Relaxed point defects in PtO2 (P-3m1)

Each is one defect in a periodic cell, named by the atoms that it adds and removes. Nearby atoms may have rearranged, and its site needn't be the most stable one. Unless it was free, the lattice is the bulk crystal's, which may come from another functional.

N in place of one O atom (NO107Pt54, charge -1), relaxed in r2SCAN+rVV10:
162
Lattice="6.2442 -10.8152 4.0243 -9.3663 5.4076 8.0486 -12.4883 -5.4076 0" pbc="T T T"
O -10.927 -6.313 0.928
O -7.804 -6.31 0.934
O -9.361 -3.603 0.928
O -6.238 -3.613 0.941
O -3.133 -3.609 0.94
O -1.56 -0.905 0.93
O -6.242 -12.618 3.08
O -7.806 -9.915 3.084
O -4.677 -9.913 3.083
O -1.554 -9.908 3.081
O -12.489 -7.215 3.078
O -9.364 -7.213 3.083
O -6.241 -7.212 3.082
O -3.12 -7.21 3.083
O -0.005 -7.206 3.082
O 3.063 -7.174 3.059
O -14.056 -4.512 3.078
O -10.921 -4.514 3.077
O -7.802 -4.513 3.083
O -4.682 -4.511 3.085
O -1.563 -4.508 3.082
O 1.556 -4.504 3.082
O -12.489 -1.797 3.077
O -9.364 -1.808 3.077
O -6.243 -1.807 3.083
O -3.124 -1.806 3.085
O -4.684 0.898 3.085
Pt -6.244 -16.198 4.028
Pt -7.783 -13.53 4.029
Pt -4.701 -13.53 4.027
Pt -1.556 -13.512 4.017
Pt -9.37 -10.817 4.02
Pt -6.242 -10.82 4.021
Pt -3.113 -10.816 4.02
Pt 0.004 -10.813 4.02
Pt 3.126 -10.813 4.02
Pt -10.924 -8.115 4.021
Pt -7.802 -8.114 4.023
Pt -4.68 -8.113 4.023
Pt -1.559 -8.114 4.026
Pt 1.56 -8.105 4.021
Pt -12.488 -5.411 4.012
Pt -9.364 -5.413 4.022
Pt -6.243 -5.413 4.024
Pt -3.121 -5.411 4.024
Pt -0.001 -5.408 4.023
Pt -14.05 -2.705 4.011
Pt -10.928 -2.709 4.01
Pt -7.805 -2.71 4.018
Pt -4.683 -2.708 4.024
Pt -1.56 -2.707 4.021
Pt -9.366 -0.003 4.015
Pt -6.245 -0.005 4.021
Pt -3.123 -0.004 4.023
O -12.49 -3.607 4.948
N -6.242 -14.42 4.985
O -7.807 -11.715 4.956
O -4.677 -11.716 4.955
O -1.554 -11.715 4.962
O 1.561 -11.718 4.961
O -12.488 -9.011 4.962
O -9.363 -9.002 4.967
O -6.241 -9.012 4.962
O -3.123 -9.003 4.969
O -0.006 -9.019 4.969
O 3.12 -9.009 4.956
O -14.047 -6.31 4.957
O -10.929 -6.309 4.957
O -7.799 -6.313 4.965
O -4.682 -6.31 4.965
O -1.561 -6.309 4.965
O 1.557 -6.305 4.964
O -15.609 -3.605 4.956
O -9.368 -3.607 4.955
O -6.245 -3.609 4.962
O -3.122 -3.606 4.963
O -14.05 -0.904 4.954
O -10.927 -0.907 4.952
O -7.808 -0.907 4.956
O -4.689 -0.907 4.964
O -6.244 1.798 4.96
O -9.369 -12.616 7.103
O -10.928 -9.91 7.108
O -7.805 -9.91 7.108
O -4.684 -9.913 7.106
O -1.56 -9.916 7.106
O -12.487 -7.207 7.108
O -9.365 -7.206 7.104
O -6.242 -7.207 7.109
O -3.12 -7.208 7.112
O -0.001 -7.21 7.11
O -17.171 -4.506 7.106
O -14.049 -4.505 7.104
O -10.927 -4.502 7.1
O -7.801 -4.501 7.105
O -4.681 -4.503 7.112
O -1.56 -4.504 7.113
O -18.734 -1.806 7.104
O -15.611 -1.802 7.102
O -12.49 -1.802 7.101
O -9.367 -1.803 7.099
O -6.243 -1.801 7.108
O -3.121 -1.801 7.11
O -17.168 0.905 7.103
O -14.05 0.902 7.103
O -10.932 0.897 7.1
O -7.805 0.896 7.101
O -9.367 3.536 7.08
Pt -12.487 -10.814 8.048
Pt -9.366 -10.814 8.044
Pt -6.244 -10.815 8.044
Pt -14.049 -8.108 8.049
Pt -10.925 -8.106 8.045
Pt -7.804 -8.108 8.045
Pt -4.682 -8.112 8.047
Pt -1.561 -8.115 8.048
Pt 1.56 -8.113 8.045
Pt -15.61 -5.404 8.046
Pt -12.486 -5.403 8.043
Pt -9.365 -5.402 8.039
Pt -6.243 -5.404 8.047
Pt -17.172 -2.702 8.044
Pt -14.051 -2.701 8.042
Pt -10.928 -2.7 8.041
Pt -7.806 -2.698 8.044
Pt -4.682 -2.7 8.05
Pt -18.735 0.003 8.042
Pt -15.611 0.002 8.044
Pt -12.491 0.004 8.043
Pt -9.368 0 8.038
Pt -6.246 0.005 8.047
Pt -14.051 2.704 8.046
Pt -10.926 2.701 8.041
Pt -7.81 2.7 8.042
Pt -3.121 -5.405 8.051
O -10.926 -11.717 8.983
O -12.485 -9.009 8.984
O -9.365 -9.01 8.982
O -6.245 -9.007 8.985
O -3.123 -9.022 8.979
O -17.171 -6.304 8.986
O -14.047 -6.303 8.984
O -10.921 -6.301 8.977
O -7.806 -6.303 8.982
O -4.683 -6.309 8.986
O -1.559 -6.311 8.986
O -18.723 -3.606 8.989
O -15.609 -3.603 8.984
O -12.488 -3.601 8.982
O -9.367 -3.6 8.98
O -6.246 -3.6 8.985
O -3.121 -3.602 8.988
O -14.05 -0.902 8.983
O -10.93 -0.899 8.98
O -7.811 -0.895 8.979
O -9.369 1.797 8.982
O -14.049 -9.913 11.127
O -12.425 -7.173 11.105
O -9.359 -7.205 11.126
O -6.243 -7.211 11.129
O -7.804 -4.5 11.129
O -4.681 -4.505 11.128

N in place of one O atom (NO107Pt54, charge +1), loosely relaxed in r2SCAN+rVV10:
162
Lattice="6.2442 -10.8152 4.0243 -9.3663 5.4076 8.0486 -12.4883 -5.4076 0" pbc="T T T"
Pt -12.489 -5.404 0.018
O -10.926 -6.304 0.944
O -7.806 -6.311 0.942
O -9.373 -3.612 0.945
O -6.245 -3.608 0.946
O -3.123 -3.606 0.944
O -1.563 -0.896 0.945
O -6.246 -12.604 3.083
O -7.805 -9.911 3.092
O -4.685 -9.912 3.093
O -1.565 -9.915 3.089
O -12.488 -7.208 3.091
O -9.369 -7.209 3.084
O -6.246 -7.206 3.088
O -3.122 -7.21 3.089
O 0.001 -7.213 3.089
O 3.112 -7.204 3.085
O -14.037 -4.499 3.089
O -10.939 -4.499 3.089
O -7.806 -4.502 3.085
O -4.683 -4.505 3.09
O -1.559 -4.507 3.089
O 1.563 -4.507 3.088
O -12.488 -1.815 3.089
O -9.368 -1.804 3.089
O -6.242 -1.801 3.087
O -3.119 -1.803 3.085
O -4.681 0.904 3.084
Pt -7.803 -13.522 4.044
Pt -4.688 -13.522 4.042
Pt -1.561 -13.52 4.025
Pt -9.369 -10.814 4.025
Pt -6.246 -10.806 4.026
Pt -3.121 -10.813 4.025
Pt -0.007 -10.818 4.029
Pt 3.115 -10.821 4.025
Pt -10.927 -8.113 4.028
Pt -7.808 -8.105 4.029
Pt -4.684 -8.105 4.028
Pt -1.562 -8.111 4.028
Pt 1.558 -8.111 4.025
Pt -12.488 -5.408 4.035
Pt -9.363 -5.407 4.023
Pt -6.246 -5.404 4.028
Pt -3.121 -5.407 4.027
Pt 0.001 -5.409 4.028
Pt -17.172 -2.703 4.027
Pt -14.049 -2.703 4.036
Pt -10.927 -2.702 4.036
Pt -7.802 -2.702 4.027
Pt -4.681 -2.702 4.027
Pt -1.561 -2.706 4.028
Pt -9.364 0.001 4.027
Pt -6.241 0.001 4.027
Pt -3.124 -0.001 4.023
N -6.245 -14.422 4.786
O -7.799 -11.718 4.97
O -4.692 -11.718 4.969
O -1.566 -11.72 4.969
O 1.558 -11.718 4.967
O -12.488 -9.014 4.966
O -9.367 -9.012 4.968
O -6.246 -9.01 4.966
O -3.123 -9.011 4.967
O -0.002 -9.015 4.968
O 3.126 -9.02 4.97
O -14.05 -6.309 4.965
O -10.925 -6.309 4.965
O -7.809 -6.305 4.967
O -4.684 -6.306 4.967
O -1.56 -6.31 4.966
O 1.564 -6.312 4.968
O -15.61 -3.607 4.965
O -12.488 -3.605 4.975
O -9.365 -3.606 4.965
O -6.243 -3.602 4.967
O -3.121 -3.605 4.966
O -14.048 -0.9 4.967
O -10.928 -0.9 4.966
O -7.803 -0.9 4.966
O -4.679 -0.899 4.965
O -6.243 1.803 4.966
O -9.363 -12.619 7.114
O -10.927 -9.914 7.111
O -7.807 -9.915 7.11
O -4.682 -9.916 7.109
O -1.559 -9.914 7.112
O -12.487 -7.21 7.112
O -9.365 -7.211 7.112
O -6.245 -7.212 7.112
O -3.122 -7.211 7.112
O 0.001 -7.21 7.111
O -17.171 -4.507 7.112
O -14.049 -4.507 7.113
O -10.927 -4.506 7.113
O -7.804 -4.506 7.112
O -4.683 -4.506 7.111
O -1.561 -4.506 7.11
O -18.731 -1.803 7.114
O -15.609 -1.804 7.113
O -12.487 -1.803 7.114
O -9.366 -1.802 7.112
O -6.244 -1.801 7.112
O -3.122 -1.803 7.111
O -17.172 0.899 7.116
O -14.049 0.9 7.113
O -10.929 0.903 7.114
O -7.804 0.904 7.113
O -9.367 3.593 7.109
Pt -12.488 -10.815 8.049
Pt -6.244 -10.813 8.047
Pt -14.049 -8.112 8.048
Pt -4.683 -8.113 8.05
Pt -6.244 -5.408 8.049
Pt -3.122 -5.407 8.048
Pt -4.683 -2.705 8.049
Pt -18.727 -0.006 8.049
Pt -10.927 2.701 8.049
Pt -7.805 2.702 8.048
Pt -9.368 -10.814 8.052
Pt -10.927 -8.111 8.051
Pt -7.806 -8.113 8.052
Pt -1.56 -8.112 8.051
Pt -15.61 -5.409 8.05
Pt -12.487 -5.409 8.052
Pt -9.365 -5.408 8.05
Pt -17.168 -2.708 8.052
Pt -14.047 -2.706 8.052
Pt -10.926 -2.705 8.053
Pt -7.805 -2.704 8.051
Pt -15.607 -0.003 8.054
Pt -12.488 -0.002 8.053
Pt -9.366 -0.001 8.051
Pt -6.245 -0.001 8.052
Pt -14.053 2.698 8.055
O -10.928 -11.717 8.991
O -12.489 -9.014 8.989
O -9.367 -9.014 8.992
O -6.244 -9.017 8.99
O -3.122 -9.015 8.988
O -17.172 -6.31 8.99
O -14.049 -6.31 8.99
O -10.925 -6.309 8.989
O -7.805 -6.31 8.991
O -4.682 -6.31 8.989
O -1.561 -6.309 8.989
O -18.732 -3.606 8.992
O -15.609 -3.607 8.992
O -12.488 -3.606 8.992
O -9.365 -3.606 8.991
O -6.244 -3.606 8.99
O -3.122 -3.606 8.989
O -14.048 -0.903 8.993
O -10.926 -0.901 8.991
O -7.807 -0.901 8.989
O -9.366 1.804 8.992
O -14.039 -9.92 11.129
O -12.48 -7.204 11.136
O -9.37 -7.214 11.139
O -6.247 -7.212 11.141
O -7.807 -4.509 11.141
O -4.695 -4.512 11.131

N in place of one O atom (NO107Pt54, atomic moments summing to 0.8 μB), loosely relaxed in r2SCAN+rVV10:
162
Lattice="6.2442 -10.8152 4.0243 -9.3663 5.4076 8.0486 -12.4883 -5.4076 0" pbc="T T T"
Pt -12.488 -5.406 0.023
O -10.924 -6.313 0.943
O -7.803 -6.311 0.941
O -9.362 -3.607 0.943
O -6.242 -3.607 0.941
O -3.124 -3.608 0.94
O -1.564 -0.905 0.943
O -6.244 -12.61 3.085
O -7.805 -9.912 3.088
O -4.683 -9.912 3.088
O -1.561 -9.912 3.086
O -12.489 -7.21 3.086
O -9.367 -7.211 3.085
O -6.245 -7.209 3.087
O -3.122 -7.209 3.086
O -0.001 -7.21 3.086
O 3.105 -7.2 3.079
O -14.045 -4.504 3.083
O -10.931 -4.504 3.083
O -7.804 -4.506 3.085
O -4.683 -4.507 3.087
O -1.561 -4.506 3.086
O 1.561 -4.505 3.086
O -12.489 -1.807 3.083
O -9.366 -1.804 3.086
O -6.243 -1.803 3.087
O -3.122 -1.803 3.085
O -4.683 0.902 3.085
Pt -7.803 -13.52 4.047
Pt -4.685 -13.52 4.046
Pt -1.56 -13.518 4.023
Pt -9.368 -10.815 4.024
Pt -6.245 -10.81 4.026
Pt -3.12 -10.815 4.024
Pt -0.001 -10.815 4.025
Pt 3.119 -10.818 4.025
Pt -10.927 -8.112 4.025
Pt -7.806 -8.11 4.026
Pt -4.682 -8.11 4.026
Pt -1.561 -8.111 4.026
Pt 1.56 -8.11 4.023
Pt -12.488 -5.409 4.027
Pt -9.365 -5.408 4.022
Pt -6.244 -5.407 4.026
Pt -3.121 -5.408 4.025
Pt 0 -5.408 4.025
Pt -14.051 -2.704 4.027
Pt -10.927 -2.704 4.027
Pt -7.804 -2.705 4.024
Pt -4.682 -2.704 4.026
Pt -1.562 -2.705 4.025
Pt -9.366 -0.002 4.023
Pt -6.243 -0.001 4.025
Pt -3.122 -0.001 4.023
Pt -4.684 2.704 4.025
N -6.244 -14.421 4.832
O -7.806 -11.712 4.968
O -4.682 -11.712 4.967
O -1.561 -11.717 4.965
O 1.559 -11.719 4.965
O -12.489 -9.013 4.964
O -9.367 -9.01 4.965
O -6.244 -9.01 4.965
O -3.122 -9.01 4.965
O -0.002 -9.014 4.965
O 3.118 -9.014 4.967
O -14.05 -6.31 4.963
O -10.926 -6.309 4.963
O -7.807 -6.307 4.964
O -4.683 -6.308 4.965
O -1.561 -6.309 4.965
O 1.561 -6.309 4.965
O -15.611 -3.607 4.963
O -12.489 -3.606 4.964
O -9.366 -3.606 4.963
O -6.244 -3.605 4.964
O -3.122 -3.606 4.965
O -14.049 -0.901 4.963
O -10.928 -0.902 4.963
O -7.805 -0.903 4.963
O -4.681 -0.901 4.964
O -6.244 1.802 4.964
O -9.367 -12.617 7.111
O -10.927 -9.913 7.11
O -7.806 -9.913 7.11
O -4.682 -9.914 7.109
O -1.56 -9.915 7.111
O -12.488 -7.21 7.11
O -9.365 -7.21 7.11
O -6.244 -7.21 7.111
O -3.122 -7.209 7.111
O 0 -7.21 7.111
O -17.171 -4.507 7.11
O -14.049 -4.507 7.11
O -10.927 -4.506 7.11
O -7.803 -4.505 7.109
O -4.682 -4.506 7.112
O -1.561 -4.506 7.111
O -18.732 -1.804 7.111
O -15.61 -1.804 7.11
O -12.488 -1.804 7.11
O -9.366 -1.803 7.109
O -6.243 -1.803 7.11
O -3.122 -1.803 7.111
O -17.17 0.901 7.111
O -14.049 0.9 7.11
O -10.929 0.901 7.109
O -7.804 0.901 7.109
O -9.366 3.585 7.103
Pt -12.489 -10.815 8.049
Pt -9.367 -10.814 8.049
Pt -6.244 -10.814 8.046
Pt -10.927 -8.11 8.049
Pt -7.805 -8.111 8.05
Pt -4.683 -8.112 8.049
Pt -1.561 -8.112 8.05
Pt -15.61 -5.408 8.049
Pt -9.364 -5.406 8.047
Pt -6.244 -5.407 8.05
Pt -17.171 -2.706 8.049
Pt -14.049 -2.705 8.049
Pt -10.927 -2.704 8.05
Pt -7.805 -2.703 8.049
Pt -18.729 -0.003 8.049
Pt -12.489 -0.001 8.049
Pt -9.367 0 8.047
Pt -6.245 -0.001 8.05
Pt -10.926 2.701 8.047
Pt -7.806 2.701 8.048
Pt -14.048 -8.111 8.051
Pt -12.488 -5.408 8.05
Pt -3.122 -5.408 8.052
Pt -4.683 -2.704 8.051
Pt -15.609 -0.001 8.05
Pt -14.05 2.702 8.05
O -10.928 -11.717 8.988
O -12.488 -9.013 8.989
O -9.366 -9.013 8.988
O -6.244 -9.015 8.987
O -3.122 -9.017 8.985
O -17.171 -6.309 8.989
O -14.049 -6.309 8.989
O -10.924 -6.307 8.985
O -7.805 -6.309 8.988
O -4.683 -6.31 8.989
O -1.561 -6.31 8.989
O -18.73 -3.608 8.989
O -15.61 -3.606 8.989
O -12.488 -3.606 8.988
O -9.365 -3.605 8.988
O -6.244 -3.605 8.989
O -3.122 -3.605 8.991
O -14.049 -0.903 8.988
O -10.927 -0.902 8.988
O -7.808 -0.9 8.985
O -9.366 1.801 8.988
O -14.043 -9.918 11.133
O -12.471 -7.199 11.128
O -9.365 -7.211 11.134
O -6.245 -7.211 11.135
O -7.806 -4.506 11.136
O -4.689 -4.51 11.134

Al in place of one Pt atom (AlO108Pt53, charge -1), relaxed in r2SCAN+rVV10:
162
Lattice="6.2442 -10.8152 4.0243 -9.3663 5.4076 8.0486 -12.4883 -5.4076 0" pbc="T T T"
O -10.994 -6.266 0.92
O -7.82 -6.296 0.933
O -9.383 -3.616 0.941
O -6.243 -3.6 0.938
O -3.112 -3.59 0.938
O -1.49 -0.859 0.92
O -6.241 -12.647 3.079
O -7.798 -9.929 3.083
O -4.68 -9.929 3.082
O -1.556 -9.924 3.087
O -12.483 -7.217 3.093
O -9.358 -7.22 3.088
O -6.238 -7.221 3.085
O -3.115 -7.221 3.087
O 0.012 -7.222 3.09
O 3.137 -7.227 3.088
O -14.048 -4.508 3.092
O -10.923 -4.51 3.091
O -7.8 -4.513 3.087
O -4.678 -4.514 3.088
O -1.553 -4.515 3.09
O 1.569 -4.517 3.088
O -12.487 -1.802 3.089
O -9.364 -1.806 3.087
O -6.241 -1.807 3.088
O -3.12 -1.809 3.091
O -4.681 0.899 3.088
Pt -7.776 -13.568 4.023
Pt -4.706 -13.566 4.023
Pt -1.57 -13.527 4.025
Pt -9.353 -10.837 4.024
Pt -6.239 -10.842 4.02
Pt -3.122 -10.835 4.023
Pt 0.013 -10.824 4.026
Pt 3.172 -10.818 4.025
Pt -10.919 -8.123 4.024
Pt -7.798 -8.127 4.023
Pt -4.677 -8.128 4.022
Pt -1.551 -8.126 4.026
Pt 1.58 -8.128 4.028
Pt -12.485 -5.412 4.025
Pt -9.362 -5.416 4.024
Pt -6.239 -5.419 4.023
Pt -3.115 -5.419 4.025
Pt 0.011 -5.421 4.027
Pt -14.048 -2.704 4.024
Pt -10.926 -2.706 4.025
Pt -7.803 -2.709 4.024
Pt -4.679 -2.711 4.027
Pt -1.556 -2.712 4.026
Pt -9.366 -0.001 4.023
Pt -6.243 -0.003 4.024
Pt -3.12 -0.004 4.026
Pt -4.683 2.704 4.024
O -6.242 -14.501 4.944
O -7.797 -11.739 4.96
O -4.681 -11.738 4.959
O -1.559 -11.724 4.964
O 1.576 -11.713 4.963
O -12.482 -9.021 4.964
O -9.358 -9.025 4.961
O -6.237 -9.031 4.959
O -3.117 -9.025 4.961
O 0.01 -9.023 4.966
O 3.146 -9.028 4.967
O -14.047 -6.314 4.963
O -10.923 -6.315 4.962
O -7.8 -6.32 4.961
O -4.678 -6.32 4.961
O -1.554 -6.319 4.964
O 1.572 -6.321 4.966
O -15.611 -3.606 4.962
O -12.488 -3.607 4.963
O -9.365 -3.61 4.962
O -6.243 -3.613 4.962
O -3.12 -3.614 4.963
O -14.051 -0.898 4.961
O -10.928 -0.9 4.961
O -7.805 -0.904 4.961
O -4.683 -0.906 4.963
O -6.245 1.802 4.961
O -9.365 -12.617 7.111
O -10.927 -9.908 7.109
O -7.805 -9.91 7.11
O -4.682 -9.914 7.11
O -1.559 -9.916 7.111
O -12.49 -7.2 7.109
O -9.367 -7.201 7.109
O -6.245 -7.205 7.109
O -3.122 -7.208 7.109
O 0.001 -7.208 7.11
O -17.181 -4.493 7.106
O -14.055 -4.495 7.108
O -10.932 -4.494 7.111
O -7.81 -4.495 7.111
O -4.687 -4.499 7.11
O -1.562 -4.5 7.109
O -18.756 -1.786 7.103
O -15.62 -1.792 7.106
O -12.493 -1.789 7.111
O -9.373 -1.783 7.113
O -6.251 -1.789 7.11
O -3.127 -1.793 7.109
O -17.186 0.899 7.109
O -14.051 0.91 7.108
O -10.929 0.924 7.112
O -7.812 0.924 7.111
O -9.368 3.687 7.126
Pt -12.49 -10.81 8.047
Pt -9.367 -10.812 8.047
Pt -6.244 -10.814 8.048
Pt -14.053 -8.103 8.046
Pt -10.93 -8.103 8.045
Pt -7.807 -8.105 8.047
Pt -4.684 -8.108 8.047
Pt -1.561 -8.11 8.048
Pt -15.62 -5.394 8.045
Pt -12.495 -5.395 8.047
Pt -9.37 -5.396 8.048
Pt -6.248 -5.398 8.048
Pt -3.125 -5.402 8.047
Pt -17.19 -2.686 8.043
Pt -14.058 -2.688 8.046
Pt -10.933 -2.686 8.05
Pt -7.811 -2.687 8.049
Pt -4.69 -2.692 8.048
Pt -18.782 0.004 8.046
Pt -15.623 0.01 8.046
Pt -12.488 0.021 8.049
Pt -6.257 0.023 8.047
Pt -14.04 2.713 8.048
Pt -10.904 2.752 8.049
Pt -7.833 2.754 8.047
Pt -9.371 0.028 8.051
O -10.929 -11.714 8.984
O -12.49 -9.006 8.981
O -9.369 -9.007 8.983
O -6.246 -9.008 8.984
O -3.123 -9.013 8.983
O -17.179 -6.297 8.983
O -14.056 -6.299 8.983
O -10.932 -6.3 8.984
O -7.81 -6.302 8.985
O -4.687 -6.305 8.981
O -1.561 -6.306 8.98
O -18.747 -3.587 8.983
O -15.622 -3.592 8.982
O -12.495 -3.593 8.985
O -9.372 -3.593 8.986
O -6.252 -3.595 8.984
O -3.126 -3.597 8.98
O -14.053 -0.89 8.985
O -10.93 -0.885 8.99
O -7.811 -0.885 8.988
O -9.368 1.833 8.992
O -12.498 -7.225 11.135
O -9.367 -7.214 11.134
O -6.227 -7.199 11.13
O -7.79 -4.518 11.138
O -14.12 -9.955 11.151
O -4.615 -4.548 11.151
Al -3.122 -5.407 12.071

Si in place of one O atom (O47Pt24Si, charge -2), loosely relaxed in r2SCAN+rVV10:
72
Lattice="6.2442 0 -8.0486 -3.1221 5.4076 -8.0486 3.1221 5.4076 8.0486" pbc="T T T"
Pt 3.185 5.405 -12.088
O 1.604 4.572 -11.188
O 4.701 4.484 -11.096
O 3.147 7.22 -11.149
O 2.926 3.687 -9.125
O 1.507 6.313 -9.001
O 4.641 6.261 -8.99
Pt -0.045 5.397 -8.05
Pt 3.054 5.396 -8.068
Pt 4.647 8.057 -8.05
Pt 4.628 2.707 -8.009
Pt 6.213 5.379 -8.032
Pt 6.215 10.768 -8.014
O 3.038 1.814 -7.134
O -1.592 4.437 -7.119
O 1.507 4.486 -7.127
O 4.603 4.516 -7.109
O 0.032 7.2 -7.08
O 3.067 7.184 -7.067
O 6.209 7.174 -7.104
O 4.649 9.847 -7.12
Si 6.141 1.744 -6.653
O 5.233 1.218 -5.346
O 0.014 3.567 -4.952
O 3.126 3.628 -4.958
O 6.292 3.614 -5.022
O -1.525 6.338 -5.023
O 1.584 6.286 -4.977
O 4.666 6.333 -4.95
O 6.268 9.004 -4.96
O 3.09 9.033 -4.9
Pt 3.168 0.032 -4.015
Pt -1.547 2.69 -4.007
Pt 1.583 2.682 -4.008
Pt 4.718 2.757 -4.04
Pt 0.021 5.387 -4.042
Pt 3.123 5.421 -4.003
Pt 6.249 5.431 -4.042
Pt -1.534 8.118 -4.019
Pt 1.541 8.112 -3.992
Pt 4.679 8.141 -4.009
O 0.009 1.784 -3.064
O 3.201 1.821 -3.12
O 1.558 4.503 -3.074
O 4.693 4.527 -3.056
O 7.776 4.496 -3.081
O -0.019 7.165 -3.089
O 3.117 7.223 -3.061
O 6.245 7.206 -3.078
O 1.285 9.759 -2.92
O 3.206 3.663 -1.036
O 4.665 6.303 -0.969
O -0.063 8.772 -1.049
O 3.053 9.009 -0.967
O 1.513 0.929 -0.87
O -0.003 3.562 -0.863
O 6.23 3.589 -0.95
O 1.529 6.263 -0.948
O 7.796 6.307 -0.906
Pt 4.665 2.704 -0.013
Pt 3.115 5.4 -0.018
Pt 6.22 5.397 -0.007
Pt 1.514 8.064 -0.023
Pt 4.625 8.115 -0.043
Pt 1.552 2.7 0.14
O 4.666 4.502 0.93
O 1.577 4.542 0.974
O 3.097 7.196 0.958
O 3.125 3.6 3.082
O 1.561 6.337 3.063
O 4.682 6.276 3.144
Pt 3.116 5.386 4.049

Si in place of one O atom (O47Pt24Si), loosely relaxed in r2SCAN+rVV10:
72
Lattice="6.2442 0 -8.0486 -3.1221 5.4076 -8.0486 3.1221 5.4076 8.0486" pbc="T T T"
Pt 3.126 5.386 -15.944
Pt 3.116 5.385 -12.016
Pt 4.698 8.116 -12.014
O 1.539 4.498 -11.133
O 4.697 4.495 -11.135
O 3.118 7.205 -11.081
O 3.006 3.672 -9.099
O 1.54 6.322 -9.011
O 4.689 6.289 -9.009
Pt 1.548 2.722 -8.072
Pt 3.103 5.417 -8.078
Pt 4.692 8.094 -8.076
Pt -0.001 5.413 -8.031
Pt 6.248 5.406 -8.031
Pt 4.662 2.722 -7.899
O 3.057 1.816 -7.073
O -1.532 4.444 -7.074
O 1.563 4.511 -7.12
O 4.64 4.565 -7.078
O 0.074 7.225 -7.082
O 3.126 7.214 -7.099
O 6.247 7.209 -7.121
O 4.662 9.851 -7.075
Si 6.262 1.824 -6.556
O 4.796 0.964 -5.01
O 6.24 3.425 -5.04
O -0.012 3.588 -4.978
O 1.562 6.323 -4.975
O 4.665 6.303 -4.978
O -1.702 6.388 -5.029
O 3.129 9.003 -4.97
O 3.121 3.601 -4.948
O 6.24 9.014 -4.948
Pt -0.012 5.409 -4.07
Pt 6.244 5.395 -4.076
Pt 1.548 2.705 -4.024
Pt 4.661 2.707 -3.968
Pt 3.114 5.411 -4.027
Pt 1.567 8.112 -4.021
Pt 4.679 8.099 -4.024
O -0.004 1.8 -3.086
O 3.102 1.793 -3.076
O 1.516 4.527 -3.103
O 4.693 4.522 -3.097
O 7.8 4.522 -3.086
O 0.011 7.19 -3.087
O 3.121 7.206 -3.087
O 6.246 7.155 -3.105
O 1.593 9.935 -3.096
O 3.246 3.684 -1.057
O 6.268 3.627 -0.96
O 1.562 6.29 -0.96
O 4.71 6.325 -0.958
O 0.005 8.884 -1.047
O 3.106 9.03 -0.958
O 1.524 0.925 -0.817
O 0.002 3.566 -0.818
O 7.848 6.336 -0.811
Pt 4.703 2.724 -0.032
Pt 3.148 5.419 -0.028
Pt 6.252 5.414 0.02
Pt 1.559 8.094 -0.025
Pt 1.594 2.724 0.138
O 4.688 4.51 0.927
O 1.611 4.562 0.968
O 3.123 7.213 0.955
O 3.117 3.601 3.103
O 1.579 6.305 3.07
O 4.675 6.323 3.078
Pt 3.127 5.412 4.024
Pt 6.246 5.41 3.991
Pt 1.561 8.099 4.021

Si in place of one O atom (O47Pt24Si, charge +2), loosely relaxed in r2SCAN+rVV10:
72
Lattice="6.2442 0 -8.0486 -3.1221 5.4076 -8.0486 3.1221 5.4076 8.0486" pbc="T T T"
Pt 3.109 5.425 -15.909
Pt 3.121 5.372 -12.031
O 1.567 4.49 -11.124
O 4.686 4.489 -11.138
O 3.12 7.201 -11.104
O 3.093 3.614 -8.972
O 1.528 6.322 -8.977
O 4.669 6.31 -9.027
Pt 3.109 5.42 -8.063
Pt 4.685 8.106 -8.077
Pt 1.57 2.718 -8.031
Pt 4.763 2.725 -8.007
Pt -0.02 5.42 -8.015
O 3.147 1.826 -7.096
O -1.551 4.458 -7.065
O 1.56 4.523 -7.099
O 4.69 4.556 -7.118
O -0.022 7.248 -7.097
O 3.109 7.209 -7.124
O 6.241 7.215 -7.127
O 4.656 9.858 -7.069
Si 6.27 1.727 -6.279
O 6.242 3.277 -5.173
O 4.901 1.023 -5.125
O -1.789 6.439 -5.139
O -0.02 3.585 -4.977
O 3.115 3.608 -4.96
O 1.555 6.334 -4.972
O 4.668 6.291 -4.968
O 3.144 9.001 -4.96
O 6.243 8.997 -4.955
Pt -0.011 5.412 -4.068
Pt 6.246 5.384 -4.054
Pt 3.135 0.004 -4.048
Pt 1.548 2.708 -4.026
Pt 4.658 2.71 -3.988
Pt 3.109 5.413 -4.028
Pt -1.535 8.119 -3.982
Pt 1.576 8.116 -4.014
Pt 4.686 8.089 -4.019
O 0.001 1.8 -3.083
O 3.109 1.808 -3.073
O 1.503 4.536 -3.109
O 4.675 4.506 -3.087
O 7.812 4.504 -3.078
O 6.25 7.145 -3.094
O 0.011 7.205 -3.081
O 3.126 7.203 -3.08
O 1.618 9.942 -3.086
O 0.002 3.638 -0.951
O 1.577 6.319 -0.97
O 0.012 8.909 -1.017
O 3.165 3.637 -0.94
O 6.234 3.619 -0.937
O 4.711 6.327 -0.929
O 3.131 9.03 -0.92
O 1.492 0.917 -0.829
O 7.859 6.314 -0.849
Pt 4.673 2.721 0.006
Pt 0.001 5.446 -0.029
Pt 3.136 5.424 -0.012
Pt 6.256 5.413 0.024
Pt 1.559 8.11 -0.015
Pt 1.475 2.736 0.066
O 4.685 4.52 0.946
O 1.557 4.566 0.938
O 3.137 7.214 0.932
O 3.132 3.608 3.1
O 1.58 6.284 3.083
O 4.693 6.323 3.086
Pt 3.138 5.409 4.034
Pt 1.563 8.088 4.02
